Relaxed crystal structures

LaMoSbO6 (P-421m), relaxed in r2SCAN:
{"group": "P-42_1m", "cell": {"a": 5.57, "c": 9.162}, "sites": [["La", "2a", 0, 0, 0], ["Sb", "2c", 0, 0.5, 0.2762], ["Mo", "2c", 0, 0.5, 0.6913], ["O", "4e", 0.1821, 0.6821, 0.1284], ["O", "4e", 0.2025, 0.7025, 0.7972], ["O", "4e", 0.3275, 0.8275, 0.4229]]}

LaWSbO6 (P21/c), relaxed in r2SCAN:
{"group": "P2_1/c", "cell": {"a": 5.672, "b": 5.59, "c": 17.187, "beta": 94.92}, "sites": [["La", "4e", 0.7569, -0.03, 0.2496], ["Sb", "4e", 0.7477, 0.502, 0.3978], ["W", "4e", 0.3033, -0.024, 0.4194], ["O", "4e", 0.928, 0.6316, 0.314], ["O", "4e", 0.5754, 0.2766, 0.3235], ["O", "4e", 0.1055, 0.1342, 0.35], ["O", "4e", 0.4843, 0.7664, 0.3586], ["O", "4e", 0.4216, 0.2069, 0.4841], ["O", "4e", 0.1081, 0.8039, 0.467]]}

LaWSbO6 (Pna21), relaxed in r2SCAN:
{"group": "Pna2_1", "cell": {"a": 5.671, "b": 17.568, "c": 5.578}, "sites": [["La", "4a", 0.2602, 0.0001, 0.964], ["Sb", "4a", 0.2228, 0.1445, 0.4953], ["W", "4a", 0.7588, 0.1624, -0.024], ["O", "4a", 0.44, 0.0711, 0.6502], ["O", "4a", 0.0806, 0.0616, 0.3012], ["O", "4a", 0.572, 0.0952, 0.1339], ["O", "4a", 0.973, 0.1112, 0.7706], ["O", "4a", 0.8914, 0.2124, 0.2088], ["O", "4a", 0.5848, 0.2247, 0.8086]]}

LaMoSbO6 (P21/c), relaxed in r2SCAN:
{"group": "P2_1/c", "cell": {"a": 5.519, "b": 5.702, "c": 18.38, "beta": 106.58}, "sites": [["La", "4e", 0.2417, 0.2093, 0.2504], ["Mo", "4e", 0.0838, 0.694, 0.0915], ["Sb", "4e", 0.4105, 0.7409, 0.3935], ["O", "4e", 0.0024, 0.6132, 0.6594], ["O", "4e", 0.1148, 0.584, 0.8283], ["O", "4e", 0.1905, 0.0942, 0.4735], ["O", "4e", 0.2264, 0.6217, 0.543], ["O", "4e", 0.3547, 0.016, 0.6397], ["O", "4e", 0.4445, 0.5618, 0.3046]]}

La2WMoSb2O12 (P21), relaxed in r2SCAN:
{"group": "P2_1", "cell": {"a": 5.514, "b": 5.689, "c": 18.073, "beta": 106.08}, "sites": [["La", "2a", 0.2422, 0.187, 0.0007], ["La", "2a", 0.7577, 0.7961, 0.4994], ["W", "2a", 0.0833, 0.669, 0.8393], ["Mo", "2a", 0.9107, 0.3124, 0.6611], ["Sb", "2a", 0.4087, 0.7211, 0.1463], ["Sb", "2a", 0.5925, 0.2627, 0.3541], ["O", "2a", 0.0097, 0.8608, 0.9106], ["O", "2a", 0.1071, 0.8975, 0.0826], ["O", "2a", 0.2027, 0.0861, 0.2275], ["O", "2a", 0.2238, 0.8701, 0.7925], ["O", "2a", 0.361, 0.467, 0.889], ["O", "2a", 0.4353, 0.5467, 0.0538], ["O", "2a", 0.9936, 0.1219, 0.5919], ["O", "2a", 0.8898, 0.0881, 0.4192], ["O", "2a", 0.8145, 0.9076, 0.271], ["O", "2a", 0.7671, 0.1201, 0.708], ["O", "2a", 0.638, 0.5168, 0.6103], ["O", "2a", 0.5595, 0.4414, 0.445]]}

LaWSbO6 (Pca21), relaxed in r2SCAN:
{"group": "Pca2_1", "cell": {"a": 17.525, "b": 5.516, "c": 5.71}, "sites": [["La", "4a", -0.0004, 0.2419, 0.165], ["W", "4a", 0.1605, 0.2307, 0.6454], ["Sb", "4a", 0.1448, 0.7266, 0.1952], ["O", "4a", 0.0935, 0.0881, 0.8466], ["O", "4a", 0.0768, 0.9556, 0.3694], ["O", "4a", 0.221, 1.0096, 0.5321], ["O", "4a", 0.2161, 0.4202, 0.8191], ["O", "4a", 0.1115, 0.454, 0.4402], ["O", "4a", 0.0559, 0.6036, 0.0139]]}

LaWSbO6 (P212121), relaxed in PBEsol:
{"group": "P2_12_12_1", "cell": {"a": 5.485, "b": 5.583, "c": 17.728}, "sites": [["La", "4a", 0.2415, 0.9601, 0.2501], ["W", "4a", 0.2327, 0.4434, 0.0974], ["Sb", "4a", 0.7372, 0.9812, 0.1062], ["O", "4a", 0.0687, 0.6533, 0.1597], ["O", "4a", -0.0224, 0.1838, 0.1682], ["O", "4a", 1.0541, 0.3359, 0.0227], ["O", "4a", 0.4237, 0.6467, 0.0514], ["O", "4a", 0.4678, 0.2379, 0.1416], ["O", "4a", 0.6144, 0.8236, 0.2004]]}

LaWSbO6 (P21/c), relaxed in PBEsol:
{"group": "P2_1/c", "cell": {"a": 5.355, "b": 6.087, "c": 16.833, "beta": 108.59}, "sites": [["La", "4e", 0.3095, 0.6437, 0.2636], ["W", "4e", 1.0288, 0.0808, 0.0915], ["Sb", "4e", 0.5873, 0.678, 0.0952], ["O", "4e", 1.193, 0.2762, 0.1711], ["O", "4e", 0.916, 0.8481, 0.1626], ["O", "4e", 0.3682, 0.8882, 0.1398], ["O", "4e", 0.703, 0.1783, 0.0755], ["O", "4e", 0.0905, 0.1845, -0.0032], ["O", "4e", 0.6299, 0.5044, 0.1958]]}

LaMoSbO6 (P21/m), relaxed in r2SCAN:
{"group": "P2_1/m", "cell": {"a": 7.114, "b": 6.362, "c": 7.239, "beta": 107.79}, "sites": [["La", "2e", 0.1252, 0.25, 0.1619], ["Mo", "2e", 0.7328, 0.25, 0.458], ["Sb", "2e", 0.6108, 0.25, 0.9462], ["O", "2e", 0.5464, 0.25, 0.2133], ["O", "2e", 0.9651, 0.25, 0.4292], ["O", "4f", 0.1882, 0.5354, 0.9716], ["O", "4f", 0.29, 0.5294, 0.4057]]}

LaMoSbO6 (Pnna), relaxed in r2SCAN:
{"group": "Pnna", "cell": {"a": 16.286, "b": 5.653, "c": 5.774}, "sites": [["La", "4d", 0.1594, 0.25, 0.25], ["Mo", "4d", 0.5004, 0.25, 0.25], ["Sb", "4d", 0.8094, 0.25, 0.25], ["O", "4c", 0.25, 0, 0.5179], ["O", "4c", 0.25, 0, 0.9721], ["O", "8e", 0.0697, 0.0974, 0.566], ["O", "8e", 0.0697, 0.5631, 0.3996]]}

LaMoSbO6 (P-1), relaxed in r2SCAN:
{"group": "P-1", "cell": {"a": 8.203, "b": 7.706, "c": 8.597, "alpha": 77.44, "beta": 101.41, "gamma": 89.89}, "sites": [["La", "2i", 0.9339, 0.328, 0.1901], ["La", "2i", 0.3859, 0.3367, 0.1583], ["Sb", "2i", 0.9141, 0.8464, 0.1375], ["Sb", "2i", 0.3938, 0.8448, 0.1142], ["Mo", "2i", 0.2995, 0.0304, 0.5032], ["Mo", "2i", 0.2962, 0.5369, 0.4833], ["O", "2i", 0.1218, 0.895, 0.0127], ["O", "2i", 0.6398, 0.8999, 0.0346], ["O", "2i", 0.8832, 0.6457, 0.0222], ["O", "2i", 0.3694, 0.6643, -0.0266], ["O", "2i", 0.1784, 0.1137, 0.2963], ["O", "2i", 0.496, 0.0819, 0.3623], ["O", "2i", 0.1814, 0.4825, 0.2942], ["O", "2i", 0.2922, 0.7685, 0.4194], ["O", "2i", 0.1647, 0.9175, 0.624], ["O", "2i", 0.3153, 0.2338, 0.5628], ["O", "2i", 0.1628, 0.5166, 0.6232], ["O", "2i", 0.5009, 0.5042, 0.6404]]}

La2VReSb2O12 (P21/m), relaxed in r2SCAN:
{"group": "P2_1/m", "cell": {"a": 7.071, "b": 6.41, "c": 14.451, "beta": 107.81}, "sites": [["La", "2e", 0.1228, 0.25, 0.0792], ["La", "2e", 0.1165, 0.25, 0.5804], ["V", "2e", 0.7474, 0.25, 0.2317], ["Re", "2e", 0.7189, 0.25, 0.7285], ["Sb", "2e", 0.6274, 0.25, 0.4251], ["Sb", "2e", 0.6078, 0.25, 0.983], ["O", "2e", 0.5583, 0.25, 0.1149], ["O", "2e", 0.5301, 0.25, 0.6188], ["O", "2e", 0.9669, 0.25, 0.2134], ["O", "2e", 0.9486, 0.25, 0.7112], ["O", "4f", 0.1937, 0.5425, 0.4969], ["O", "4f", 0.1865, 0.5364, 0.9871], ["O", "4f", 0.7204, 0.4536, 0.3038], ["O", "4f", 0.7, 0.4681, 0.7951]]}
